Relaxed point defects in Ag2MgGeO4 (I-4)

Each is one defect in a periodic cell, named by the atoms that it adds and removes. Nearby atoms may have rearranged, and its site needn't be the most stable one. Unless it was free, the lattice is the bulk crystal's, which may come from another functional.

One interstitial H atom (Ag16Ge8HMg8O32, charge +1), loosely relaxed in r2SCAN:
65
Lattice="-10.1082 0 0 0 -10.1082 0 -5.0541 -5.0541 8.5989" pbc="T T T"
Ag -5.143 -9.962 0.032
Mg -7.526 -2.431 0.048
Ag -0.072 -10.043 0.104
Mg -2.661 -2.449 0.065
O -6.752 -6.214 0.983
O -1.795 -6.232 1.007
O -3.341 -8.951 1.118
O -8.353 -8.883 1.112
O -3.484 -3.862 1.127
O -8.405 -3.817 1.097
O -6.698 -1.171 1.285
O -1.722 -1.222 1.278
Ag -10.282 -2.81 1.648
Ag -10.171 -7.559 1.912
Ag -5.083 -7.562 1.945
Ge -7.583 -5.077 2.054
Ge -2.63 -5.096 2.083
Ge -2.526 -10.058 2.236
Ge -7.445 -9.956 2.165
Ag -4.995 -2.497 2.405
H -9.177 -11.459 2.672
O -8.809 -5.918 3.019
O -3.756 -5.979 3.126
O -11.519 -4.274 3.078
O -6.391 -4.303 3.105
O -8.716 -10.782 3.244
O -11.421 -9.172 3.174
O -3.72 -10.823 3.295
O -6.397 -9.135 3.296
Mg -10.138 -5.081 4.166
Ag -2.53 -2.575 4.177
Mg -5.066 -5.119 4.267
Mg -10.144 -9.952 4.394
Mg -5.072 -10.015 4.421
Ag -12.714 -7.577 4.448
Ag -7.634 -7.379 4.404
Ag -7.416 -2.675 4.397
O -9.32 -3.68 5.225
O -10.974 -11.408 5.35
O -4.266 -3.704 5.334
O -10.923 -6.374 5.374
O -5.944 -11.412 5.462
O -9.216 -8.705 5.527
O -5.867 -6.369 5.508
O -4.243 -8.75 5.627
Ag -12.689 -5.083 6.247
Ge -10.143 -12.649 6.306
Ag -7.647 -5.007 6.303
Ge -5.069 -12.65 6.401
Ag -12.559 -10.057 6.467
Ge -10.094 -7.484 6.478
Ge -5.058 -7.508 6.595
Ag -7.545 -10.04 6.67
O -11.33 -13.502 7.312
O -8.929 -11.883 7.348
O -6.235 -13.507 7.431
O -13.969 -11.818 7.392
O -11.276 -8.317 7.501
O -8.957 -6.592 7.504
O -6.253 -8.3 7.648
O -13.975 -6.641 7.585
Ag -10.066 -10.139 8.382
Mg -7.618 -12.695 8.522
Mg -12.614 -12.645 8.486
Ag -5.076 -10.224 8.491

One interstitial H atom (Ag16Ge8HMg8O32, charge -1), loosely relaxed in r2SCAN:
65
Lattice="-10.1082 0 0 0 -10.1082 0 -5.0541 -5.0541 8.5989" pbc="T T T"
Mg -7.49 -2.477 0.001
Ag -10.032 -10.132 0.104
Mg -7.559 -7.53 0.121
Ag -10.075 -5.031 0.17
O -3.452 -8.989 1.015
O -3.388 -3.91 1.042
O -1.743 -1.229 1.029
O -1.745 -6.297 1.093
O -8.303 -3.854 1.126
O -8.347 -8.932 1.205
O -6.676 -6.237 1.261
O -6.689 -1.262 1.296
Ge -2.555 -10.134 2.045
Ag -10.056 -7.516 2.133
Ge -2.553 -5.073 2.087
Ag -4.986 -2.595 2.136
Ag -10.083 -2.507 2.058
Ge -7.544 -10.144 2.23
Ge -7.513 -5.005 2.221
Ag -5.011 -7.631 2.352
O -11.445 -9.263 2.992
O -3.678 -10.943 3.149
O -11.445 -4.214 3.052
O -8.783 -10.975 3.189
O -3.723 -5.86 3.157
O -8.744 -5.829 3.192
O -6.377 -9.306 3.274
O -6.36 -4.182 3.286
Mg -10.174 -10.099 4.204
Ag -2.558 -2.583 4.235
Mg -4.997 -10.168 4.326
Ag -2.598 -7.688 4.274
Ag -7.602 -7.569 4.339
Mg -10.159 -5.037 4.25
Ag -7.624 -12.637 4.438
Mg -5.014 -5.069 4.359
O -10.95 -6.522 5.181
O -10.999 -11.433 5.331
O -5.787 -11.552 5.413
O -9.303 -8.829 5.356
O -5.839 -6.446 5.44
O -9.376 -3.711 5.415
O -4.194 -8.838 5.477
O -4.131 -3.794 5.544
Ag -7.536 -10.105 6.323
Ge -10.126 -7.59 6.33
Ge -10.138 -12.556 6.404
Ag -7.592 -5.034 6.373
Ge -5.006 -12.688 6.52
Ge -5.041 -7.643 6.482
Ag -12.597 -10.157 6.606
Ag -12.65 -4.989 6.587
O -8.858 -11.75 7.344
O -8.874 -6.784 7.299
O -11.276 -8.404 7.415
O -6.231 -13.524 7.49
O -11.272 -13.254 7.543
O -6.243 -8.509 7.458
O -14.012 -6.814 7.549
H -11.392 -5.747 7.487
O -13.988 -11.818 7.575
Mg -7.627 -12.666 8.535
Ag -10.188 -10.165 8.521
Mg -7.615 -7.63 8.501
Ag -10.127 -5.055 8.499

One interstitial H atom (Ag16Ge8HMg8O32, atomic moments summing to 0.8 μB), relaxed in r2SCAN:
65
Lattice="-10.1082 0 0 0 -10.1082 0 -5.0541 -5.0541 8.5989" pbc="T T T"
Mg -7.509 -2.508 0.025
Ag -10.052 -10.118 0.116
Mg -7.546 -7.535 0.119
Ag -10.092 -5.03 0.157
O -3.467 -9.003 1.002
O -3.391 -3.911 1.032
O -1.746 -1.226 1.03
O -1.743 -6.297 1.096
O -8.328 -3.866 1.146
O -8.335 -8.948 1.188
O -6.669 -6.237 1.254
O -6.667 -1.244 1.257
Ge -2.561 -10.133 2.045
Ag -10.101 -2.503 2.029
Ag -10.061 -7.531 2.112
Ge -2.553 -5.068 2.083
Ge -7.533 -10.149 2.225
Ge -7.521 -5.022 2.226
Ag -4.985 -2.611 2.165
Ag -5.012 -7.625 2.36
O -11.445 -9.273 2.996
O -3.692 -10.942 3.139
O -11.45 -4.212 3.059
O -8.771 -10.987 3.179
O -8.75 -5.863 3.19
O -3.721 -5.855 3.157
O -6.373 -9.309 3.272
O -6.376 -4.185 3.289
Mg -10.167 -10.114 4.204
Ag -2.585 -7.674 4.222
Mg -10.159 -5.049 4.242
Ag -2.574 -2.579 4.203
Mg -4.99 -10.157 4.337
Ag -7.58 -7.567 4.348
Mg -5.005 -5.048 4.356
Ag -7.606 -12.617 4.458
O -11.002 -11.443 5.344
O -10.987 -6.474 5.256
O -5.783 -11.536 5.435
O -9.312 -8.811 5.354
O -5.83 -6.428 5.439
O -9.365 -3.73 5.414
O -4.168 -8.817 5.472
O -4.114 -3.793 5.562
Ag -7.549 -10.105 6.323
Ge -10.136 -7.591 6.341
Ag -7.568 -5.026 6.346
Ge -10.137 -12.577 6.394
Ge -4.997 -12.683 6.529
Ge -5.02 -7.624 6.47
Ag -12.605 -10.157 6.598
Ag -12.65 -5.006 6.644
O -8.905 -6.76 7.327
O -8.885 -11.768 7.36
O -6.227 -8.482 7.446
O -11.285 -8.399 7.427
O -6.227 -13.521 7.492
O -11.287 -13.321 7.514
O -13.973 -6.781 7.523
H -11.389 -5.743 7.52
O -13.974 -11.817 7.581
Mg -7.627 -12.668 8.54
Ag -10.19 -10.157 8.51
Mg -7.613 -7.627 8.498
Ag -10.125 -5.073 8.461

One interstitial Na atom (Ag16Ge8Mg8NaO32, charge +1), relaxed in r2SCAN:
65
Lattice="-10.1082 0 0 0 -10.1082 0 -5.0541 -5.0541 8.5989" pbc="T T T"
Mg -7.566 -7.75 0.019
Mg -7.522 -2.486 0.01
Ag -10.129 -9.909 0.163
Ag -5.147 -10.134 0.293
Na -10.231 -2.753 0.792
O -8.404 -4 0.865
O -6.705 -6.342 1.039
O -1.711 -6.211 0.975
O -3.408 -3.813 0.988
O -1.712 -1.205 1.13
O -3.331 -8.942 1.22
O -8.401 -8.967 1.278
O -6.843 -1.271 1.351
Ge -7.608 -5.127 1.966
Ge -2.526 -4.991 1.973
Ag -5.077 -7.64 2.079
Ge -2.506 -10.161 2.214
Ag -10.25 -7.624 2.186
Ag -4.994 -2.517 2.157
Ge -7.587 -10.116 2.349
O -11.369 -4.168 2.936
O -8.825 -5.926 2.991
O -3.659 -5.817 3.047
O -6.444 -4.292 3.018
O -3.693 -10.976 3.251
O -11.44 -9.323 3.256
O -6.363 -9.267 3.301
Ag -10.115 -2.384 3.269
O -8.735 -10.854 3.487
Ag -2.701 -7.583 4.13
Mg -5.078 -5.102 4.133
Ag -7.62 -7.476 4.236
Mg -10.161 -5.134 4.155
Ag -7.388 -2.664 4.283
Mg -5.011 -10.119 4.397
Ag -2.588 -2.605 4.404
Mg -10.145 -9.988 4.534
O -11.042 -6.415 5.294
O -4.302 -3.789 5.321
O -9.385 -3.749 5.311
O -5.818 -6.411 5.351
O -10.982 -11.465 5.543
O -5.897 -11.463 5.5
O -9.199 -8.653 5.533
O -4.171 -8.788 5.551
Ag -7.589 -5.063 6.098
Ag -12.722 -5.12 6.304
Ge -5.095 -12.757 6.419
Ge -10.132 -7.435 6.421
Ge -10.157 -12.754 6.478
Ge -5.047 -7.544 6.462
Ag -7.605 -10.129 6.582
Ag -12.654 -10.126 6.656
O -6.313 -13.594 7.396
O -13.946 -12.038 7.437
O -9.011 -6.475 7.404
O -11.315 -13.656 7.464
O -8.948 -11.941 7.475
O -11.251 -8.311 7.474
O -6.293 -8.311 7.491
O -14.06 -6.732 7.611
Ag -5.099 -10.33 8.261
Ag -10.133 -10.141 8.358
Mg -7.747 -7.427 8.49
Mg -7.588 -12.731 8.589

One interstitial Zn atom (Ag16Ge8Mg8O32Zn, charge +2), loosely relaxed in r2SCAN:
65
Lattice="-10.1082 0 0 0 -10.1082 0 -5.0541 -5.0541 8.5989" pbc="T T T"
Mg -2.744 -2.471 0.095
Mg -7.426 -2.464 0.203
O -2.029 -6.277 0.898
O -6.738 -6.216 0.942
O -8.173 -8.931 1.107
O -3.457 -8.897 1.137
O -8.395 -3.858 1.203
O -3.607 -3.866 1.168
Zn -10.301 -3.764 1.155
O -1.895 -1.138 1.202
O -6.551 -1.186 1.38
Ag -5.094 -7.498 1.862
Ge -2.731 -5.13 2.044
Ag -10.121 -1.365 2.037
Ge -7.564 -5.178 2.103
Ge -2.641 -9.999 2.244
Ag -10.035 -7.793 2.177
Ge -7.361 -9.995 2.272
Ag -5.003 -2.541 2.541
O -11.356 -4.314 2.713
O -8.828 -6.045 2.999
O -11.449 -9.199 3.179
O -6.418 -4.472 3.235
O -8.597 -10.775 3.319
O -6.294 -9.057 3.312
O -3.658 -5.984 3.26
O -3.714 -10.798 3.384
Ag -2.469 -2.646 4.039
Mg -10.184 -5.161 4.093
Ag -7.455 -2.607 4.161
Mg -10.085 -9.988 4.392
Mg -5.063 -5.252 4.382
Mg -5.042 -9.95 4.489
Ag -7.542 -7.464 4.493
Ag -12.779 -7.703 4.568
O -9.349 -3.743 5.098
O -11.007 -11.47 5.229
O -4.198 -3.728 5.225
O -10.967 -6.422 5.336
O -5.947 -11.4 5.412
O -9.223 -8.735 5.561
O -4.26 -8.8 5.84
O -5.845 -6.422 5.755
Ag -7.716 -5.005 6.135
Ge -10.156 -12.706 6.177
Ge -5.046 -12.678 6.242
Ag -12.443 -10.08 6.454
Ag -7.534 -10.06 6.505
Ge -10.119 -7.493 6.47
Ag -12.705 -5.177 6.451
Ge -5.018 -7.555 6.835
O -11.327 -13.543 7.211
O -8.953 -11.928 7.214
O -6.247 -13.514 7.284
O -13.898 -11.882 7.268
O -8.93 -6.613 7.44
O -11.265 -8.322 7.541
O -13.935 -6.676 7.809
O -6.112 -8.362 8.034
Ag -10.017 -10.201 8.256
Mg -7.713 -12.807 8.399
Mg -12.539 -12.681 8.439
Ag -10.252 -15.094 8.516
Ag -14.997 -14.765 8.492
Ag -5.243 -11.1 8.579

One interstitial Cu atom (Ag16CuGe8Mg8O32, charge +1), relaxed in r2SCAN:
65
Lattice="-10.1082 0 0 0 -10.1082 0 -5.0541 -5.0541 8.5989" pbc="T T T"
Mg -2.638 -2.576 0.065
Mg -7.54 -2.509 0.196
O -3.412 -8.879 0.968
O -1.826 -6.308 0.988
O -1.821 -1.106 1.005
O -8.312 -8.881 1.137
O -6.733 -6.273 1.073
O -8.36 -3.945 1.232
O -3.478 -3.914 1.211
O -6.68 -1.161 1.314
Ag -5.038 -7.582 1.845
Ag -10.124 -7.497 1.864
Cu -10.038 -4.039 1.969
Ag -10.078 -1.551 1.982
Ge -2.58 -9.995 2.052
Ge -2.651 -5.204 2.096
Ge -7.45 -9.966 2.246
Ge -7.514 -5.199 2.222
Ag -5.039 -2.528 2.414
O -11.408 -9.196 3.003
O -11.459 -4.426 3.082
O -3.698 -10.788 3.166
O -3.705 -6.058 3.212
O -8.76 -6.025 3.191
O -8.634 -10.749 3.332
O -6.317 -9.07 3.255
O -6.354 -4.368 3.251
Ag -2.515 -2.541 4.003
Ag -7.591 -2.582 4.159
Mg -10.154 -9.97 4.297
Mg -5.001 -9.982 4.345
Ag -12.647 -7.752 4.384
Mg -10.148 -5.241 4.357
Mg -4.986 -5.174 4.356
Ag -7.561 -7.572 4.618
O -10.993 -11.452 5.236
O -5.854 -11.456 5.276
O -9.326 -3.762 5.283
O -4.112 -3.727 5.307
O -9.353 -8.741 5.53
O -11.068 -6.437 5.538
O -4.209 -8.78 5.646
O -5.817 -6.379 5.612
Ge -5.019 -12.659 6.271
Ge -10.146 -12.637 6.252
Ag -7.517 -10.084 6.32
Ag -12.511 -10.106 6.4
Ag -7.696 -5.115 6.35
Ge -10.193 -7.583 6.575
Ag -12.723 -5.102 6.613
Ge -5.042 -7.581 6.653
O -8.919 -11.802 7.224
O -6.257 -13.485 7.252
O -11.322 -13.42 7.321
O -13.973 -11.843 7.357
O -8.991 -6.725 7.547
O -11.33 -8.436 7.629
O -6.287 -8.432 7.591
O -14.004 -6.759 7.731
Ag -5.176 -10.31 8.286
Mg -7.624 -12.67 8.369
Ag -10.048 -10.225 8.441
Ag -15.073 -14.869 8.468
Mg -12.62 -12.625 8.507
Ag -10.281 -5.002 8.494

One interstitial Cu atom (Ag16CuGe8Mg8O32, charge +3), loosely relaxed in r2SCAN:
65
Lattice="-10.1082 0 0 0 -10.1082 0 -5.0541 -5.0541 8.5989" pbc="T T T"
Ag -10.077 -4.983 0.035
Mg -7.514 -2.522 0.042
Ag -10.033 -10.061 0.065
Mg -7.473 -7.525 0.123
O -3.373 -8.946 1.012
O -1.762 -1.263 1.017
O -3.444 -3.999 1.057
O -8.336 -8.885 1.213
O -1.615 -6.268 1.165
O -8.36 -3.843 1.191
O -6.671 -1.186 1.178
O -6.575 -6.127 1.258
Cu -4.955 -5.131 1.32
Ag -10.096 -2.44 1.836
Ge -2.557 -10.153 2.022
Ge -2.41 -5.031 2.131
Ge -7.551 -10.134 2.199
Ag -4.986 -7.86 2.236
Ag -10.084 -7.659 2.266
Ge -7.59 -5.007 2.264
Ag -5.141 -2.474 2.477
O -3.775 -5.794 3.047
O -8.761 -11.026 3.145
O -3.748 -10.935 3.087
O -11.495 -9.337 3.082
O -11.422 -4.087 3.115
O -8.773 -5.911 3.194
O -6.418 -9.317 3.302
O -6.368 -4.204 3.285
Ag -2.585 -7.584 4.03
Mg -10.164 -10.199 4.202
Mg -10.131 -4.997 4.248
Ag -2.584 -12.568 4.287
Mg -4.976 -10.102 4.345
Ag -7.539 -7.562 4.358
Mg -4.979 -5.024 4.415
Ag -7.556 -12.524 4.458
O -9.389 -8.783 5.326
O -11.073 -6.348 5.277
O -10.94 -11.507 5.427
O -4.136 -8.694 5.397
O -5.769 -11.435 5.514
O -5.854 -6.385 5.471
O -9.223 -3.779 5.454
O -4.11 -3.7 5.525
Ag -7.503 -9.996 6.096
Ge -10.171 -7.476 6.273
Ge -10.111 -12.721 6.432
Ag -7.509 -5.043 6.402
Ag -12.81 -10.141 6.49
Ge -5.019 -7.586 6.481
Ge -4.97 -12.641 6.551
Ag -12.642 -5.063 6.715
O -8.939 -6.744 7.311
O -8.926 -11.794 7.425
O -6.243 -8.47 7.422
O -11.312 -8.368 7.356
O -11.274 -13.468 7.529
O -6.209 -13.493 7.491
Ag -10.083 -10.053 7.495
O -13.928 -11.798 7.617
O -13.97 -6.778 7.555
Mg -7.671 -7.657 8.487
Ag -10.142 -5.139 8.499
Mg -7.548 -12.601 8.58

One interstitial Cu atom (Ag16CuGe8Mg8O32, charge +2, atomic moments summing to 1 μB), loosely relaxed in r2SCAN:
65
Lattice="-10.1082 0 0 0 -10.1082 0 -5.0541 -5.0541 8.5989" pbc="T T T"
Ag -10.071 -4.961 0.019
Mg -7.518 -2.526 0.043
Ag -10.034 -10.074 0.077
Mg -7.462 -7.523 0.123
O -3.377 -8.932 1.035
O -3.438 -3.992 1.043
O -1.782 -1.258 1.009
O -8.317 -8.884 1.205
O -1.627 -6.256 1.152
O -8.344 -3.85 1.195
O -6.684 -1.188 1.17
O -6.572 -6.135 1.274
Cu -4.96 -5.116 1.32
Ag -10.109 -2.443 1.843
Ge -2.566 -10.156 2.032
Ge -2.411 -5.021 2.126
Ge -7.547 -10.134 2.197
Ag -10.099 -7.656 2.189
Ag -4.987 -7.847 2.257
Ge -7.599 -5.018 2.276
Ag -5.143 -2.491 2.454
O -3.786 -5.766 3.034
O -8.758 -11.015 3.147
O -3.758 -10.94 3.089
O -11.496 -9.349 3.081
O -11.425 -4.094 3.124
O -8.789 -5.921 3.191
O -6.414 -9.324 3.305
O -6.372 -4.226 3.296
Ag -2.574 -7.58 4.042
Mg -10.157 -10.184 4.191
Ag -2.587 -12.573 4.314
Mg -4.98 -10.114 4.346
Mg -10.139 -5.012 4.25
Ag -7.546 -7.551 4.374
Mg -4.973 -5.017 4.422
Ag -7.535 -12.516 4.456
O -9.405 -8.767 5.313
O -11.087 -6.343 5.296
O -10.918 -11.488 5.422
O -4.138 -8.716 5.399
O -9.234 -3.774 5.423
O -5.762 -11.433 5.533
O -5.824 -6.397 5.452
O -4.118 -3.698 5.54
Ag -7.518 -10.001 6.105
Ge -10.178 -7.479 6.281
Ge -10.103 -12.722 6.415
Ag -12.79 -10.167 6.45
Ag -7.498 -5.03 6.395
Ge -5.014 -7.597 6.471
Ge -4.965 -12.638 6.571
Ag -12.635 -5.069 6.732
O -8.939 -6.749 7.305
O -8.917 -11.809 7.422
O -6.253 -8.465 7.409
O -11.307 -8.365 7.375
O -6.196 -13.48 7.52
O -11.273 -13.45 7.514
Ag -10.093 -10.067 7.499
O -13.918 -11.798 7.631
O -13.972 -6.796 7.555
Mg -7.672 -7.648 8.476
Ag -10.133 -5.14 8.511
Mg -7.552 -12.609 8.585

One interstitial Fe atom (Ag16FeGe8Mg8O32, charge +2, atomic moments summing to 3.9 μB), loosely relaxed in r2SCAN:
65
Lattice="-10.1082 0 0 0 -10.1082 0 -5.0541 -5.0541 8.5989" pbc="T T T"
Ag -5.137 -10.078 0.093
Mg -7.687 -7.575 0.067
Ag -5.16 -6.015 0.2
Fe -4.805 -3.481 0.245
Mg -7.71 -2.461 0.163
O -3.289 -8.913 0.93
O -1.634 -6.211 0.949
O -3.177 -3.776 1.037
O -1.557 -1.128 1.066
O -8.482 -8.862 1.249
O -6.926 -6.218 1.245
O -6.808 -1.106 1.211
O -8.497 -3.803 1.311
Ge -2.485 -10.065 2.012
Ge -2.451 -5.087 2.027
Ag -10.156 -7.471 2.2
Ge -7.615 -10.026 2.257
Ag -4.926 -7.817 2.291
Ge -7.678 -5.019 2.306
Ag -10.167 -2.448 2.338
Ag -5.271 -2.366 2.619
O -3.757 -5.88 2.919
O -3.727 -10.846 3.017
O -11.472 -9.236 3.1
O -11.466 -4.27 3.136
O -8.768 -10.883 3.289
O -6.412 -9.199 3.276
O -8.808 -5.904 3.333
O -6.422 -4.224 3.277
Ag -2.468 -7.487 4.08
Ag -2.544 -2.457 4.07
Mg -4.938 -5.059 4.222
Mg -10.212 -10.088 4.283
Mg -4.952 -10.023 4.291
Ag -7.676 -12.577 4.379
Mg -10.217 -5.074 4.353
Ag -7.623 -7.58 4.578
O -5.776 -11.46 5.279
O -5.769 -6.403 5.347
O -4.082 -3.72 5.333
O -11.004 -11.47 5.39
O -9.447 -8.724 5.417
O -4.017 -8.724 5.383
O -9.329 -3.784 5.483
O -11.107 -6.317 5.558
Ag -7.488 -5.028 6.071
Ag -7.516 -10.084 6.244
Ge -4.979 -12.655 6.318
Ge -10.14 -12.628 6.404
Ge -10.25 -7.553 6.434
Ge -4.924 -7.577 6.378
Ag -12.625 -10.144 6.518
Ag -12.675 -4.924 6.747
O -6.224 -13.507 7.249
O -8.851 -11.747 7.315
O -6.162 -8.453 7.3
O -13.988 -11.833 7.435
O -13.962 -6.729 7.494
O -11.264 -13.338 7.582
O -11.337 -8.393 7.66
O -9.084 -7.022 7.71
Mg -7.477 -12.637 8.422
Ag -15.087 -15.009 8.508
Ag -14.994 -10.049 8.521
Mg -7.315 -7.49 8.477

One interstitial Fe atom (Ag16FeGe8Mg8O32, charge +4), loosely relaxed in r2SCAN:
65
Lattice="-10.1082 0 0 0 -10.1082 0 -5.0541 -5.0541 8.5989" pbc="T T T"
Mg -7.582 -7.579 0.02
Ag -0.059 -9.96 0.075
Ag -5.069 -9.875 0.088
Ag -5.021 -5.301 0.068
Fe -5.057 -2.549 0.641
O -8.287 -9.084 1.012
O -1.767 -6.097 0.974
O -3.488 -3.705 0.976
O -6.597 -1.371 1.011
O -3.305 -8.943 1.148
O -6.781 -6.221 1.16
O -8.499 -3.862 1.171
O -1.609 -1.209 1.172
Ge -2.606 -4.954 2.017
Ge -7.462 -10.227 2.065
Ag -5.053 -7.583 2.115
Ge -2.48 -10.139 2.169
Ag -10.129 -7.574 2.172
Ge -7.626 -5.034 2.175
Ag -10.1 -2.529 2.21
O -3.768 -5.824 3.031
O -8.679 -11.013 3.089
O -6.308 -9.345 3.073
O -11.516 -4.162 3.056
Ag -5.076 -2.505 3.121
O -3.699 -10.957 3.188
O -11.407 -9.291 3.189
O -8.81 -5.896 3.178
O -6.412 -4.202 3.196
Ag -2.479 -7.479 4.011
Ag -7.636 -7.692 4.094
Mg -10.229 -5.081 4.249
Mg -9.998 -10.109 4.262
Mg -4.992 -10.009 4.331
Mg -5.061 -5.136 4.296
Ag -12.539 -12.706 4.424
Ag -7.68 -12.561 4.486
O -5.807 -11.455 5.372
O -10.897 -11.408 5.423
O -4.076 -8.688 5.404
O -5.978 -6.459 5.362
O -9.339 -3.777 5.413
O -4.232 -3.737 5.381
O -9.248 -8.781 5.516
O -10.986 -6.409 5.499
Ag -7.562 -5.014 6.077
Ag -12.664 -10.193 6.179
Ge -5.039 -12.664 6.445
Ge -10.112 -12.647 6.422
Ag -7.531 -10.18 6.449
Ge -5.039 -7.563 6.385
Ge -10.115 -7.584 6.458
Ag -12.678 -5.007 6.578
O -6.275 -13.498 7.396
O -8.914 -11.827 7.442
O -6.193 -8.482 7.374
O -14.044 -6.655 7.432
O -11.301 -13.467 7.455
O -13.964 -11.832 7.466
O -11.128 -8.316 7.805
O -9.099 -6.861 7.804
Ag -15.098 -10.146 8.496
Mg -12.832 -7.623 8.547
Mg -7.385 -7.536 8.526
Mg -7.554 -12.653 8.583

One interstitial Fe atom (Ag16FeGe8Mg8O32, atomic moments summing to 2.4 μB), loosely relaxed in r2SCAN:
65
Lattice="-10.1082 0 0 0 -10.1082 0 -5.0541 -5.0541 8.5989" pbc="T T T"
Mg -7.662 -7.682 0.061
Ag -5.151 -5.832 0.131
Ag -5.111 -10.187 0.206
Fe -4.754 -3.385 0.232
Mg -7.671 -2.448 0.172
O -1.68 -6.172 0.862
O -3.28 -8.936 1.022
O -3.128 -3.635 0.991
O -1.533 -1.108 1.125
O -8.465 -3.865 1.221
O -8.515 -8.877 1.309
O -6.929 -6.354 1.259
O -6.865 -1.103 1.287
Ge -2.477 -5.018 1.929
Ge -2.484 -10.093 2.108
Ag -4.997 -7.777 2.189
Ag -10.265 -7.52 2.188
Ge -7.691 -5.097 2.241
Ge -7.652 -10.024 2.339
Ag -10.077 -2.447 2.367
Ag -5.266 -2.412 2.587
O -3.778 -5.798 2.838
O -11.45 -4.241 3.026
O -3.724 -10.898 3.097
O -11.499 -9.25 3.215
O -8.873 -5.949 3.243
O -6.408 -9.211 3.316
O -6.506 -4.292 3.284
O -8.792 -10.882 3.386
Ag -2.61 -7.44 4.044
Mg -4.978 -5.065 4.171
Ag -12.551 -2.505 4.166
Mg -4.962 -10.047 4.336
Mg -10.242 -5.069 4.254
Ag -7.615 -12.636 4.397
Mg -10.23 -10.093 4.394
Ag -7.6 -7.518 4.497
O -4.167 -3.681 5.25
O -5.699 -6.437 5.31
O -5.833 -11.413 5.389
O -3.977 -8.789 5.438
O -9.4 -8.712 5.448
O -11.112 -6.329 5.432
O -9.389 -3.768 5.368
O -11.038 -11.452 5.52
Ag -7.537 -5.071 6.16
Ge -5.012 -12.666 6.334
Ge -10.167 -12.707 6.429
Ag -7.601 -10.06 6.431
Ge -4.888 -7.593 6.376
Ge -10.148 -7.433 6.383
Ag -12.718 -4.944 6.543
Ag -12.555 -10.094 6.738
O -6.222 -13.558 7.28
O -8.84 -11.9 7.303
O -6.146 -8.415 7.32
O -13.956 -11.915 7.436
O -8.899 -6.702 7.446
O -13.93 -6.736 7.496
O -11.267 -13.49 7.584
O -11.236 -8.181 7.657
Mg -7.498 -12.699 8.45
Ag -15.002 -10.095 8.445
Mg -7.299 -7.359 8.42
Ag -15.052 -15.053 8.521

One interstitial Fe atom (Ag16FeGe8Mg8O32, charge +1, atomic moments summing to 3.1 μB), loosely relaxed in r2SCAN:
65
Lattice="-10.1082 0 0 0 -10.1082 0 -5.0541 -5.0541 8.5989" pbc="T T T"
Ag -5.132 -10.147 0.112
Mg -7.676 -7.613 0.078
Ag -5.129 -5.878 0.191
Mg -7.701 -2.449 0.178
Fe -4.792 -3.382 0.279
O -1.646 -6.194 0.911
O -3.287 -8.916 0.961
O -3.142 -3.702 0.989
O -1.546 -1.121 1.064
O -8.493 -8.872 1.283
O -6.932 -6.288 1.275
O -8.485 -3.832 1.28
O -6.831 -1.108 1.259
Ge -2.488 -10.083 2.029
Ge -2.465 -5.046 1.964
Ag -4.965 -7.8 2.225
Ag -10.2 -7.499 2.248
Ge -7.629 -10.027 2.304
Ge -7.685 -5.055 2.289
Ag -10.131 -2.436 2.349
Ag -5.288 -2.398 2.648
O -3.771 -5.831 2.866
O -3.727 -10.875 3.027
O -11.486 -9.255 3.134
O -11.466 -4.247 3.073
O -8.783 -10.88 3.342
O -6.404 -9.206 3.302
O -8.849 -5.917 3.304
O -6.475 -4.254 3.311
Ag -2.545 -7.464 4.031
Ag -2.506 -2.472 4.107
Mg -4.956 -5.069 4.204
Mg -10.236 -10.097 4.336
Mg -4.936 -10.032 4.303
Mg -10.247 -5.062 4.306
Ag -7.685 -12.617 4.418
Ag -7.629 -7.565 4.526
O -5.77 -11.471 5.285
O -5.735 -6.437 5.32
O -4.093 -3.735 5.316
O -3.975 -8.762 5.41
O -9.441 -8.737 5.444
O -9.383 -3.781 5.442
O -11.043 -11.461 5.458
O -11.125 -6.339 5.473
Ag -7.54 -5.093 6.165
Ge -4.98 -12.677 6.318
Ag -7.545 -10.092 6.274
Ge -10.163 -12.656 6.428
Ge -4.902 -7.595 6.368
Ge -10.186 -7.479 6.406
Ag -12.575 -10.103 6.662
Ag -12.668 -4.957 6.707
O -6.225 -13.533 7.248
O -8.843 -11.814 7.298
O -6.145 -8.464 7.291
O -13.974 -11.874 7.436
O -8.949 -6.808 7.518
O -13.96 -6.738 7.501
O -11.273 -13.401 7.598
O -11.276 -8.238 7.674
Mg -7.483 -12.659 8.422
Mg -7.304 -7.437 8.415
Ag -15.067 -15.012 8.527
Ag -14.985 -10.072 8.49
